Relaxed point defects in SnSiGe6 (I-4)

Each is one defect in a periodic cell, named by the atoms that it adds and removes. Nearby atoms may have rearranged, and its site needn't be the most stable one. Unless it was free, the lattice is the bulk crystal's, which may come from another functional.

One Sn vacancy (Ge36Si6Sn5, charge -2), loosely relaxed in r2SCAN+rVV10:
47
Lattice="2.8667 -8.6 -5.7281 2.8667 8.6 -5.7281 8.6 -2.8667 5.7281" pbc="T T T"
Si 5.686 -2.783 -8.687
Ge 4.44 -4.333 -7.273
Ge 7.081 -1.412 -7.261
Ge 4.383 1.392 -7.264
Ge 5.636 -5.818 -5.676
Sn 8.602 -2.886 -5.72
Ge 11.545 -0.08 -5.705
Ge 5.713 -0.022 -5.749
Ge 4.011 -7.415 -4.577
Ge 13.182 -4.027 -4.584
Ge 7.099 -4.444 -4.246
Ge 4.319 -1.355 -4.215
Ge 10.092 -1.355 -4.206
Ge 7.104 1.332 -4.244
Ge 4.347 4.426 -4.232
Si 2.92 -5.822 -2.953
Ge 5.658 -8.546 -2.936
Ge 5.735 -2.885 -2.858
Ge 11.545 -2.938 -2.941
Si 8.594 0.01 -2.86
Ge 5.736 2.871 -2.853
Si 8.611 -5.751 -2.843
Si 2.814 -0.031 -2.809
Si 8.661 5.737 -2.796
Ge 7.279 -7.285 -1.53
Ge 4.157 -4.265 -1.539
Ge 9.968 -4.24 -1.509
Ge 7.256 -1.474 -1.483
Ge 4.176 1.504 -1.504
Ge 9.921 1.52 -1.503
Ge 7.286 4.225 -1.487
Ge 10.188 -10.272 -1.266
Ge 1.257 -1.17 -1.259
Sn 11.466 -5.774 -0.005
Sn 5.74 -5.744 -0.014
Ge 8.613 -2.87 0.014
Ge 2.81 -2.782 -0.007
Sn 5.717 0.019 0.029
Sn 11.474 0.021 -0.021
Ge 8.699 2.938 0.099
Ge 7.207 -4.228 1.508
Ge 4.254 -1.526 1.548
Ge 10.005 -1.5 1.511
Ge 7.247 1.524 1.52
Ge 9.986 -7.263 1.551
Ge 8.639 -5.661 2.946
Ge 8.581 -0.067 2.961

One Sn vacancy (Ge36Si6Sn5, charge -4), loosely relaxed in r2SCAN+rVV10:
47
Lattice="2.8667 -8.6 -5.7281 2.8667 8.6 -5.7281 8.6 -2.8667 5.7281" pbc="T T T"
Si 5.696 -2.8 -8.701
Ge 4.424 -4.333 -7.279
Ge 7.072 -1.405 -7.259
Ge 4.383 1.397 -7.267
Ge 5.713 -0.015 -5.754
Ge 5.618 -5.816 -5.709
Sn 8.59 -2.891 -5.741
Sn 2.869 2.859 -5.724
Ge 3.965 -7.432 -4.624
Ge 13.226 -4.059 -4.577
Ge 7.082 -4.443 -4.249
Ge 4.295 -1.329 -4.2
Ge 10.085 -1.347 -4.229
Ge 7.12 1.336 -4.244
Ge 4.366 4.412 -4.233
Ge 5.635 -8.554 -2.999
Si 2.908 -5.824 -3.003
Ge 11.56 -2.923 -2.985
Si 8.601 -5.742 -2.866
Ge 5.721 -2.884 -2.869
Si 8.601 -0.001 -2.864
Ge 5.744 2.867 -2.856
Si 2.783 -0.058 -2.761
Ge 7.237 -7.267 -1.539
Ge 4.152 -4.292 -1.532
Ge 9.979 -4.235 -1.531
Ge 7.251 -1.479 -1.477
Ge 4.183 1.482 -1.492
Ge 9.939 1.508 -1.491
Ge 7.316 4.243 -1.491
Ge 10.263 -10.279 -1.126
Ge 1.222 -1.153 -1.108
Ge 8.654 -8.667 -0.054
Ge 2.825 -2.797 -0.054
Sn 11.462 -5.768 -0.01
Sn 5.755 -5.722 -0.021
Ge 8.623 -2.874 0.007
Sn 5.727 0.015 0.036
Ge 8.713 2.951 0.069
Ge 9.94 -7.259 1.535
Ge 7.216 -4.21 1.546
Ge 9.993 -1.517 1.546
Ge 7.272 1.538 1.523
Ge 4.268 -1.565 1.554
Ge 8.679 -5.644 2.974
Si 5.839 -2.794 2.965
Ge 8.545 -0.065 2.966

One Sn vacancy (Ge36Si6Sn5, charge -1, atomic moments summing to 0.6 μB), loosely relaxed in r2SCAN+rVV10:
47
Lattice="2.8667 -8.6 -5.7281 2.8667 8.6 -5.7281 8.6 -2.8667 5.7281" pbc="T T T"
Si 5.697 -2.771 -8.719
Ge 4.433 -4.304 -7.29
Ge 7.06 -1.398 -7.272
Ge 4.379 1.384 -7.278
Ge 5.656 -5.779 -5.699
Sn 8.602 -2.877 -5.746
Ge 5.699 -0.018 -5.743
Ge 11.504 -0.024 -5.701
Sn 8.609 2.862 -5.72
Ge 5.723 5.767 -5.697
Ge 13.155 -4.062 -4.657
Ge 4.028 -7.374 -4.645
Ge 7.1 -4.416 -4.257
Ge 4.308 -1.349 -4.196
Ge 10.078 -1.346 -4.226
Ge 7.106 1.325 -4.246
Ge 4.352 4.397 -4.225
Ge 5.643 -8.554 -2.957
Si 2.9 -5.818 -2.966
Ge 11.554 -2.918 -2.984
Si 8.609 -5.735 -2.86
Ge 5.735 -2.879 -2.855
Si 8.584 -0.003 -2.86
Ge 5.74 2.85 -2.85
Si 2.808 -0.019 -2.775
Si 8.684 5.724 -2.75
Ge 11.503 2.944 -2.744
Ge 7.252 -7.25 -1.559
Ge 4.173 -4.283 -1.552
Ge 9.982 -4.234 -1.538
Ge 7.253 -1.48 -1.478
Ge 4.191 1.501 -1.487
Ge 9.912 1.496 -1.503
Ge 7.281 4.204 -1.484
Ge 10.159 -10.214 -1.202
Ge 1.323 -1.238 -1.194
Sn 11.465 -5.752 -0.008
Ge 8.623 -2.873 0.006
Sn 5.715 0.001 0.043
Sn 11.469 0.012 -0.017
Ge 8.675 2.895 0.095
Ge 9.983 -7.239 1.547
Ge 7.23 -4.22 1.524
Ge 10.003 -1.515 1.521
Ge 7.234 1.5 1.538
Ge 4.274 -1.542 1.578
Ge 8.596 -0.074 2.976

One Sn vacancy (Ge36Si6Sn5, charge -3, atomic moments summing to 0.6 μB), loosely relaxed in r2SCAN+rVV10:
47
Lattice="2.8667 -8.6 -5.7281 2.8667 8.6 -5.7281 8.6 -2.8667 5.7281" pbc="T T T"
Si 5.688 -2.794 -8.689
Ge 4.435 -4.336 -7.269
Ge 7.082 -1.411 -7.262
Ge 4.383 1.397 -7.267
Ge 5.717 -0.019 -5.759
Ge 5.632 -5.82 -5.691
Sn 8.601 -2.885 -5.729
Sn 2.874 2.877 -5.738
Ge 3.996 -7.415 -4.585
Ge 13.19 -4.055 -4.567
Ge 7.092 -4.442 -4.248
Ge 4.314 -1.339 -4.209
Ge 10.092 -1.348 -4.212
Ge 7.113 1.333 -4.245
Ge 4.356 4.42 -4.226
Ge 5.654 -8.55 -2.962
Si 2.916 -5.816 -2.973
Ge 11.548 -2.932 -2.958
Si 8.606 -5.748 -2.856
Ge 5.728 -2.886 -2.863
Si 8.597 0.004 -2.862
Ge 5.743 2.867 -2.857
Si 2.802 -0.044 -2.793
Ge 7.264 -7.277 -1.529
Ge 4.154 -4.274 -1.529
Ge 9.97 -4.239 -1.515
Ge 7.252 -1.477 -1.479
Ge 4.179 1.493 -1.501
Ge 9.931 1.515 -1.499
Ge 7.3 4.236 -1.491
Ge 10.216 -10.268 -1.216
Ge 1.24 -1.164 -1.198
Ge 8.67 -8.671 -0.007
Sn 11.465 -5.771 -0.006
Sn 5.748 -5.734 -0.02
Ge 8.614 -2.874 0.012
Ge 2.812 -2.789 -0.028
Sn 5.715 0.014 0.032
Ge 8.698 2.941 0.078
Ge 9.967 -7.261 1.547
Ge 7.21 -4.223 1.528
Ge 4.255 -1.546 1.55
Ge 9.998 -1.508 1.526
Ge 7.255 1.53 1.518
Si 5.811 -2.83 2.938
Ge 8.659 -5.655 2.953
Ge 8.566 -0.06 2.957

One Ge vacancy (Ge35Si6Sn6, charge -2), relaxed in r2SCAN+rVV10:
47
Lattice="2.8667 -8.6 -5.7281 2.8667 8.6 -5.7281 8.6 -2.8667 5.7281" pbc="T T T"
Sn 5.739 -0.002 -11.439
Si 5.729 -2.808 -8.58
Ge 8.559 -0.014 -8.557
Si 5.747 2.818 -8.564
Ge 4.376 -4.278 -7.206
Ge 4.678 1.087 -7.177
Ge 6.746 -1.045 -7.133
Ge 5.753 -5.702 -5.762
Sn 8.46 -2.721 -5.774
Sn 3.013 2.738 -5.753
Ge 5.732 5.694 -5.727
Sn 2.959 -2.778 -5.58
Sn 8.517 2.767 -5.615
Ge 6.852 1.029 -4.463
Ge 4.625 -1.045 -4.427
Ge 4.385 -7.048 -4.251
Ge 12.82 -4.413 -4.247
Ge 7.108 -4.341 -4.224
Ge 10.048 -1.326 -4.222
Ge 4.347 4.374 -4.191
Si 8.599 -5.711 -2.86
Ge 5.672 -2.808 -2.899
Si 2.928 -0.069 -2.906
Si 8.541 0.046 -2.909
Ge 5.798 2.79 -2.937
Si 8.602 5.729 -2.859
Ge 11.496 -2.867 -2.848
Ge 11.475 2.845 -2.836
Ge 9.952 -9.977 -1.492
Ge 7.226 -7.171 -1.496
Ge 4.252 -4.285 -1.486
Ge 9.978 -4.284 -1.47
Ge 1.545 -1.475 -1.49
Ge 7.277 -1.504 -1.52
Ge 9.956 1.415 -1.501
Ge 4.203 1.488 -1.531
Ge 7.191 4.275 -1.519
Ge 8.586 -8.585 -0.002
Ge 8.615 -2.879 0.006
Sn 5.72 -0.016 -0.02
Ge 8.576 2.853 -0.013
Ge 9.999 -7.271 1.515
Ge 7.203 -4.238 1.489
Ge 4.24 -1.537 1.508
Ge 10.03 -1.54 1.512
Ge 7.195 1.517 1.503
Ge 8.628 0.02 2.871

One Ge vacancy (Ge35Si6Sn6, charge -4), loosely relaxed in r2SCAN+rVV10:
47
Lattice="2.8667 -8.6 -5.7281 2.8667 8.6 -5.7281 8.6 -2.8667 5.7281" pbc="T T T"
Si 5.779 -2.893 -8.647
Ge 8.592 -0.016 -8.596
Si 5.737 2.862 -8.563
Ge 4.405 -4.34 -7.231
Ge 7.048 -1.397 -7.195
Ge 4.414 1.385 -7.14
Sn 8.688 -2.974 -5.877
Ge 5.787 -5.818 -5.831
Sn 2.865 -2.872 -5.726
Sn 14.317 -2.872 -5.72
Ge 11.452 -0.008 -5.736
Ge 5.655 5.695 -5.668
Ge 5.849 0.064 -5.629
Sn 8.49 2.783 -5.599
Sn 2.993 2.967 -5.593
Ge 7.114 -4.392 -4.296
Ge 10.06 -1.4 -4.251
Ge 4.349 -7.053 -4.236
Ge 12.833 -4.442 -4.231
Ge 4.346 -1.322 -4.229
Ge 4.622 4.234 -3.882
Ge 6.899 1.527 -3.838
Si 8.575 -5.742 -2.899
Ge 5.742 -2.887 -2.87
Ge 11.505 -2.864 -2.855
Si 8.603 0.013 -2.906
Si 2.924 0.058 -2.818
Ge 11.45 2.878 -2.829
Si 8.529 5.697 -2.845
Ge 7 3.968 -1.887
Ge 4.448 1.746 -1.832
Ge 9.918 -10 -1.522
Ge 7.212 -7.182 -1.468
Ge 9.925 -4.26 -1.509
Ge 1.559 -1.458 -1.495
Ge 7.264 -1.463 -1.502
Ge 4.206 -4.249 -1.441
Ge 9.954 1.436 -1.428
Sn 5.648 0.075 -0.129
Ge 8.515 2.944 -0.107
Ge 8.59 -2.866 -0.002
Ge 7.191 1.518 1.436
Ge 9.974 -7.263 1.525
Ge 7.18 -4.206 1.502
Ge 4.272 -1.505 1.45
Ge 10.023 -1.525 1.493
Ge 8.592 0.007 2.836

One Ge vacancy (Ge35Si6Sn6, charge -1, atomic moments summing to 0.6 μB), loosely relaxed in r2SCAN+rVV10:
47
Lattice="2.8667 -8.6 -5.7281 2.8667 8.6 -5.7281 8.6 -2.8667 5.7281" pbc="T T T"
Si 5.733 -2.827 -8.615
Ge 8.559 -0.012 -8.596
Si 5.743 2.826 -8.595
Ge 4.396 -4.282 -7.22
Ge 6.767 -1.078 -7.201
Ge 4.665 1.1 -7.225
Sn 8.47 -2.71 -5.785
Sn 2.987 2.699 -5.766
Ge 5.754 -5.674 -5.736
Sn 8.452 2.708 -5.669
Ge 5.723 5.695 -5.736
Sn 3.028 -2.714 -5.635
Ge 4.377 -7.044 -4.273
Ge 12.827 -4.416 -4.27
Ge 10.074 -1.303 -4.253
Ge 4.67 -1.013 -4.296
Ge 6.8 0.998 -4.337
Ge 7.136 -4.323 -4.22
Ge 4.336 4.354 -4.231
Si 8.607 -5.705 -2.851
Ge 11.49 -2.865 -2.878
Ge 5.721 -2.821 -2.853
Si 2.929 -0.011 -2.855
Si 8.551 -0.002 -2.875
Ge 5.752 2.808 -2.9
Si 8.592 5.723 -2.866
Ge 11.477 2.843 -2.841
Ge 9.948 -9.981 -1.506
Ge 7.223 -7.19 -1.522
Ge 4.217 -4.28 -1.503
Ge 9.977 -4.254 -1.472
Ge 1.549 -1.475 -1.5
Ge 7.288 -1.514 -1.461
Ge 9.958 1.414 -1.505
Ge 4.204 1.509 -1.473
Ge 7.198 4.272 -1.52
Ge 8.619 -8.55 -0.023
Ge 8.591 -2.921 0.047
Sn 0.006 0.004 -0.006
Sn 5.72 -0.013 0.005
Ge 8.569 2.846 -0.013
Ge 10.043 -7.214 1.49
Ge 7.153 -4.298 1.498
Ge 4.236 -1.552 1.498
Ge 10.008 -1.551 1.53
Ge 7.193 1.515 1.511
Ge 8.622 0.024 2.877

One Ge vacancy (Ge35Si6Sn6, charge -3, atomic moments summing to 0.6 μB), loosely relaxed in r2SCAN+rVV10:
47
Lattice="2.8667 -8.6 -5.7281 2.8667 8.6 -5.7281 8.6 -2.8667 5.7281" pbc="T T T"
Si 5.764 -2.799 -8.535
Ge 8.54 -0.042 -8.519
Si 5.718 2.819 -8.536
Ge 4.38 -4.292 -7.201
Ge 4.683 1.116 -7.058
Ge 6.755 -1.071 -7.008
Sn 8.5 -2.773 -5.801
Sn 2.963 2.783 -5.787
Sn 2.883 -8.605 -5.715
Ge 5.741 -5.723 -5.741
Ge 5.734 5.705 -5.725
Sn 2.957 -2.772 -5.606
Sn 8.512 2.763 -5.637
Ge 4.649 -1.04 -4.461
Ge 6.809 1.008 -4.516
Ge 4.366 -7.062 -4.214
Ge 7.123 -4.357 -4.228
Ge 12.843 -4.401 -4.212
Ge 10.057 -1.355 -4.227
Ge 4.32 4.385 -4.199
Si 8.523 0.045 -2.958
Ge 5.785 2.781 -2.969
Si 8.601 -5.72 -2.86
Ge 5.675 -2.814 -2.922
Si 2.94 -0.058 -2.937
Ge 11.473 2.858 -2.85
Ge 11.526 -2.821 -2.815
Ge 9.949 -9.983 -1.486
Ge 7.232 -7.189 -1.494
Ge 4.245 -4.274 -1.492
Ge 9.982 -4.27 -1.483
Ge 1.558 -1.467 -1.507
Ge 7.267 -1.494 -1.535
Ge 9.926 1.434 -1.522
Ge 4.199 1.486 -1.53
Ge 7.211 4.248 -1.532
Ge 8.593 -8.585 0.005
Ge 8.605 -2.872 -0.012
Sn 5.72 -0.016 -0.022
Ge 8.595 2.87 -0.009
Ge 10.019 -7.262 1.516
Ge 7.196 -4.237 1.476
Ge 4.237 -1.523 1.519
Ge 10.021 -1.531 1.497
Ge 7.199 1.517 1.495
Si 5.741 -2.873 2.859
Ge 8.622 0.011 2.868

One Si vacancy (Ge36Si5Sn6, charge -2), loosely relaxed in r2SCAN+rVV10:
47
Lattice="2.8667 -8.6 -5.7281 2.8667 8.6 -5.7281 8.6 -2.8667 5.7281" pbc="T T T"
Si 5.725 -2.88 -8.604
Ge 4.7 1.686 -7.608
Ge 4.402 -4.332 -7.187
Ge 7.053 -1.364 -7.247
Ge 5.653 0.071 -5.795
Sn 2.964 2.773 -5.834
Ge 5.677 -5.806 -5.663
Sn 8.583 -2.861 -5.719
Sn 2.923 -8.522 -5.631
Sn 2.808 -2.944 -5.613
Ge 4.373 -1.347 -4.252
Ge 7.129 1.338 -4.288
Ge 4.335 4.383 -4.278
Ge 7.098 -4.39 -4.233
Ge 12.847 -4.36 -4.217
Ge 10.098 -1.362 -4.232
Ge 4.153 -6.853 -3.979
Ge 5.701 -8.563 -2.893
Si 2.88 -0.019 -2.859
Si 8.616 0.009 -2.884
Ge 5.732 2.858 -2.888
Si 8.598 -5.728 -2.842
Ge 5.679 -2.933 -2.798
Ge 11.54 -2.811 -2.754
Ge 3.907 -4.512 -1.863
Ge 9.943 -9.982 -1.469
Ge 7.247 -7.216 -1.482
Ge 9.96 -4.26 -1.473
Ge 1.53 -1.47 -1.455
Ge 7.266 -1.493 -1.542
Ge 4.203 1.487 -1.494
Ge 9.956 1.48 -1.488
Ge 7.251 4.253 -1.509
Sn 5.64 -5.647 -0.1
Ge 2.947 -2.954 -0.061
Ge 8.602 -2.867 0.023
Sn 5.742 -0.013 -0.005
Ge 8.601 2.878 0.018
Ge 8.659 -8.547 0.084
Ge 7.186 -4.236 1.474
Ge 4.246 -1.547 1.479
Ge 10.029 -1.508 1.482
Ge 7.214 1.519 1.508
Ge 10.159 -7.467 1.769
Ge 8.641 -5.761 2.874
Si 5.745 -2.856 2.883
Ge 8.627 0.002 2.88

One Si vacancy (Ge36Si5Sn6, charge -4), loosely relaxed in r2SCAN+rVV10:
47
Lattice="2.8667 -8.6 -5.7281 2.8667 8.6 -5.7281 8.6 -2.8667 5.7281" pbc="T T T"
Si 5.722 -2.89 -8.585
Ge 4.69 1.618 -7.517
Ge 4.391 -4.349 -7.166
Ge 7.07 -1.386 -7.221
Ge 5.662 0.041 -5.799
Sn 2.964 2.796 -5.848
Ge 5.669 -5.826 -5.664
Sn 8.597 -2.869 -5.719
Sn 2.953 -8.491 -5.613
Ge 7.14 1.327 -4.288
Ge 4.332 4.399 -4.277
Ge 7.101 -4.405 -4.229
Ge 12.863 -4.364 -4.216
Ge 4.365 -1.364 -4.243
Ge 10.123 -1.346 -4.233
Ge 4.143 -6.822 -3.895
Ge 5.69 -8.563 -2.924
Si 2.884 -0.013 -2.872
Si 8.621 0.014 -2.891
Ge 5.747 2.86 -2.911
Si 8.587 -5.739 -2.849
Ge 5.666 -2.938 -2.807
Ge 11.541 -2.816 -2.779
Ge 3.896 -4.526 -1.831
Ge 7.242 -7.242 -1.476
Ge 9.973 -4.277 -1.474
Ge 7.264 -1.492 -1.537
Ge 1.501 -1.444 -1.455
Ge 4.206 1.503 -1.498
Ge 9.976 1.496 -1.502
Ge 7.263 4.258 -1.508
Ge 9.942 -9.976 -1.438
Sn 5.635 -5.656 -0.136
Ge 2.934 -2.938 -0.103
Ge 8.6 -2.872 -0.007
Sn 5.733 -0.018 -0.014
Ge 8.615 2.868 -0.002
Ge 8.68 -8.495 0.071
Sn 11.388 -5.822 0.113
Ge 7.158 -4.218 1.472
Ge 4.217 -1.546 1.49
Ge 10.031 -1.511 1.467
Ge 7.212 1.52 1.508
Ge 10.176 -7.465 1.838
Ge 8.635 -5.721 2.803
Si 5.743 -2.835 2.859
Ge 8.626 -0.009 2.874

One Si vacancy (Ge36Si5Sn6, charge -1, atomic moments summing to 0.6 μB), loosely relaxed in r2SCAN+rVV10:
47
Lattice="2.8667 -8.6 -5.7281 2.8667 8.6 -5.7281 8.6 -2.8667 5.7281" pbc="T T T"
Si 5.72 -2.881 -8.609
Ge 8.594 0.003 -8.582
Ge 4.644 1.636 -7.64
Ge 4.402 -4.338 -7.18
Ge 7.055 -1.387 -7.241
Sn 2.965 2.785 -5.856
Ge 5.671 0.079 -5.819
Sn 8.585 -2.874 -5.716
Sn 2.922 -8.533 -5.615
Ge 5.673 -5.79 -5.642
Sn 2.824 -2.941 -5.607
Ge 11.542 0.03 -5.619
Ge 4.376 -1.325 -4.261
Ge 7.117 1.354 -4.297
Ge 4.336 4.376 -4.285
Ge 7.102 -4.389 -4.215
Ge 12.833 -4.378 -4.221
Ge 10.094 -1.374 -4.229
Ge 4.195 -6.917 -3.953
Si 2.875 -0.001 -2.873
Si 8.62 0.022 -2.902
Ge 5.721 2.86 -2.884
Si 8.584 -5.75 -2.834
Ge 5.709 -2.896 -2.802
Ge 11.507 -2.851 -2.766
Si 8.614 5.741 -2.836
Ge 3.949 -4.463 -1.889
Ge 9.962 -9.984 -1.463
Ge 9.939 -4.287 -1.465
Ge 1.539 -1.458 -1.464
Ge 7.275 -1.462 -1.541
Ge 4.193 1.482 -1.483
Ge 9.956 1.487 -1.502
Ge 7.251 4.249 -1.51
Ge 7.251 -7.227 -1.449
Sn 5.636 -5.639 -0.108
Ge 2.931 -2.942 -0.065
Ge 8.603 -2.859 0.005
Sn 5.739 -0.006 0.003
Ge 8.594 2.865 0.011
Ge 7.182 -4.213 1.455
Ge 4.255 -1.556 1.474
Ge 10.027 -1.501 1.464
Ge 7.215 1.518 1.518
Ge 10.139 -7.423 1.787
Ge 8.625 -5.723 2.878
Ge 8.63 0.003 2.882

One Si vacancy (Ge36Si5Sn6, charge -3, atomic moments summing to 0.7 μB), loosely relaxed in r2SCAN+rVV10:
47
Lattice="2.8667 -8.6 -5.7281 2.8667 8.6 -5.7281 8.6 -2.8667 5.7281" pbc="T T T"
Si 5.724 -2.888 -8.594
Ge 4.686 1.638 -7.553
Ge 4.398 -4.342 -7.174
Ge 7.062 -1.379 -7.233
Ge 5.658 0.052 -5.799
Sn 2.962 2.785 -5.841
Ge 5.676 -5.816 -5.661
Sn 8.593 -2.866 -5.72
Sn 2.937 -8.504 -5.62
Ge 7.133 1.331 -4.289
Ge 4.333 4.39 -4.279
Ge 7.103 -4.398 -4.231
Ge 12.857 -4.364 -4.217
Ge 4.37 -1.355 -4.246
Ge 10.109 -1.355 -4.231
Ge 4.146 -6.832 -3.932
Ge 5.695 -8.564 -2.905
Si 2.883 -0.013 -2.868
Si 8.618 0.012 -2.89
Ge 5.74 2.86 -2.901
Si 8.593 -5.736 -2.846
Ge 5.674 -2.935 -2.805
Ge 11.537 -2.82 -2.77
Ge 3.902 -4.519 -1.851
Ge 9.944 -9.977 -1.454
Ge 7.244 -7.228 -1.476
Ge 9.964 -4.27 -1.474
Ge 1.514 -1.451 -1.456
Ge 7.266 -1.493 -1.541
Ge 4.206 1.496 -1.496
Ge 9.965 1.486 -1.493
Ge 7.258 4.255 -1.51
Sn 5.635 -5.65 -0.117
Ge 2.937 -2.943 -0.084
Ge 8.602 -2.868 0.007
Sn 5.739 -0.015 -0.012
Ge 8.609 2.874 0.006
Ge 8.668 -8.523 0.08
Sn 11.4 -5.814 0.113
Ge 7.173 -4.225 1.472
Ge 4.232 -1.544 1.482
Ge 10.029 -1.507 1.474
Ge 7.214 1.519 1.506
Ge 10.17 -7.463 1.803
Ge 8.637 -5.74 2.843
Si 5.744 -2.844 2.871
Ge 8.628 -0.001 2.876

One interstitial Sn atom (Ge36Si6Sn7, charge -2), loosely relaxed in r2SCAN+rVV10:
49
Lattice="2.8667 -8.6 -5.7281 2.8667 8.6 -5.7281 8.6 -2.8667 5.7281" pbc="T T T"
Si 5.773 -2.673 -8.754
Ge 8.615 -0.09 -8.566
Si 5.71 2.807 -8.594
Ge 3.937 -3.841 -7.841
Ge 7.081 -1.418 -7.195
Ge 4.335 1.378 -7.238
Ge 5.694 -0.027 -5.766
Sn 8.54 2.834 -5.767
Ge 5.632 5.707 -5.778
Sn 8.537 -2.942 -5.685
Ge 11.345 -0.051 -5.686
Ge 5.602 -5.548 -5.595
Ge 12.98 -4.144 -4.457
Ge 4.411 -1.464 -4.256
Ge 4.256 4.373 -4.265
Ge 9.97 -1.373 -4.172
Ge 7.045 1.319 -4.232
Ge 4.422 -7.098 -4.132
Ge 7.195 -4.522 -4.134
Ge 10.702 -6.604 -3.734
Si 2.891 -0.162 -2.958
Ge 5.773 -2.963 -2.868
Ge 11.456 -2.892 -2.914
Ge 5.568 2.779 -2.883
Ge 11.402 2.804 -2.936
Si 8.344 5.598 -2.917
Si 8.691 -5.769 -2.804
Si 8.452 -0.068 -2.84
Ge 1.408 2.366 -1.904
Ge 1.449 -1.526 -1.579
Ge 3.896 1.555 -1.57
Ge 9.576 -10.132 -1.503
Ge 7.263 -7.235 -1.504
Ge 4.145 -4.269 -1.522
Ge 9.895 -4.218 -1.464
Ge 9.847 1.451 -1.546
Ge 7.083 4.138 -1.523
Ge 7.057 -1.456 -1.422
Sn 0.122 0.273 -0.228
Ge 8.484 -2.889 -0.084
Ge 8.65 2.97 -0.068
Sn 11.416 -5.725 -0.004
Sn 11.372 -0.03 -0.033
Sn 5.689 0.248 0.05
Ge 10.033 -1.73 1.388
Ge 4.188 -1.531 1.369
Ge 9.974 -7.328 1.467
Ge 7.119 -4.226 1.484
Sn 7.631 -0.549 1.992

One interstitial Sn atom (Ge36Si6Sn7, charge -4), loosely relaxed in r2SCAN+rVV10:
49
Lattice="2.8667 -8.6 -5.7281 2.8667 8.6 -5.7281 8.6 -2.8667 5.7281" pbc="T T T"
Si 5.738 -2.839 -8.601
Ge 4.471 -4.289 -7.206
Ge 7.068 -1.337 -7.238
Ge 4.362 1.442 -7.241
Ge 11.966 -2.291 -6.368
Ge 5.709 0.029 -5.757
Ge 5.609 5.723 -5.821
Ge 5.775 -5.629 -5.659
Sn 8.612 -2.801 -5.749
Ge 11.441 -0.036 -5.63
Ge 4.366 -1.37 -4.254
Ge 7.073 1.409 -4.272
Ge 4.261 4.385 -4.269
Ge 4.39 -6.993 -4.162
Ge 7.148 -4.28 -4.169
Ge 12.98 -4.266 -4.246
Ge 9.947 -1.233 -4.096
Si 8.657 -5.587 -2.955
Si 2.852 -0.075 -2.962
Ge 5.718 -8.596 -2.912
Ge 11.452 -2.825 -2.893
Ge 5.594 2.824 -2.919
Si 2.88 -5.693 -2.846
Ge 5.702 -2.835 -2.842
Si 8.412 0.053 -2.807
Ge 7.618 -7.44 -1.79
Ge 7.132 4.326 -1.719
Ge 1.45 -1.507 -1.59
Ge 4.034 1.489 -1.571
Ge 9.91 -4.156 -1.474
Ge 9.837 1.556 -1.548
Ge 4.211 -4.261 -1.438
Ge 7.118 -1.391 -1.409
Sn 5.846 -5.906 -0.192
Ge 8.637 3.154 -0.157
Sn 11.438 -5.718 -0.051
Sn 11.36 0.037 -0.072
Sn 0.149 0.203 -0.138
Ge 8.508 -2.816 0.012
Sn 5.645 0.211 0.006
Ge 4.106 -1.48 1.336
Ge 7.09 -4.232 1.423
Ge 7.293 1.832 1.359
Ge 10.004 -7.252 1.505
Ge 10.036 -1.571 1.467
Si 5.675 -2.742 2.696
Ge 8.521 -5.726 2.761
Sn 6.901 -0.394 2.813
Ge 9.295 -0.71 3.621

One interstitial Sn atom (Ge36Si6Sn7, charge -1, atomic moments summing to 0.5 μB), relaxed in r2SCAN+rVV10:
49
Lattice="2.8667 -8.6 -5.7281 2.8667 8.6 -5.7281 8.6 -2.8667 5.7281" pbc="T T T"
Si 5.714 -2.826 -8.653
Ge 8.577 -0.015 -8.594
Si 5.726 2.856 -8.603
Ge 3.986 -4.149 -7.654
Ge 7.034 -1.392 -7.231
Ge 4.352 1.406 -7.246
Ge 5.589 -5.471 -5.797
Ge 5.685 -0.006 -5.764
Sn 8.563 2.845 -5.757
Sn 2.946 -8.572 -5.69
Sn 8.529 -2.876 -5.709
Ge 11.405 0.019 -5.696
Ge 12.865 -4.329 -4.284
Ge 4.393 -1.449 -4.269
Ge 4.309 4.407 -4.263
Ge 4.418 -6.998 -4.215
Ge 7.13 -4.45 -4.187
Ge 10.014 -1.344 -4.215
Ge 7.065 1.33 -4.248
Ge 10.506 -6.802 -3.854
Si 8.613 -5.759 -2.886
Ge 5.773 -2.91 -2.864
Ge 11.435 -2.864 -2.888
Si 2.925 -0.128 -2.92
Si 8.51 -0.025 -2.872
Ge 5.637 2.834 -2.903
Ge 11.426 2.842 -2.886
Si 8.474 5.698 -2.896
Ge 1.066 1.993 -1.946
Ge 3.98 1.579 -1.584
Ge 7.254 -7.219 -1.514
Ge 4.182 -4.248 -1.509
Ge 9.856 -4.225 -1.534
Ge 1.491 -1.506 -1.532
Ge 9.85 1.495 -1.529
Ge 7.124 4.236 -1.534
Ge 9.764 -10.12 -1.362
Ge 7.087 -1.368 -1.438
Ge 8.479 -2.888 -0.104
Ge 8.571 2.95 -0.061
Sn 11.378 -5.697 -0.035
Ge 2.842 -2.852 -0.031
Sn 11.409 0.031 -0.046
Sn 5.644 0.377 0.025
Ge 10.134 -1.764 1.323
Ge 4.234 -1.444 1.42
Ge 9.977 -7.264 1.5
Ge 7.153 -4.228 1.5
Sn 7.577 -0.803 1.861
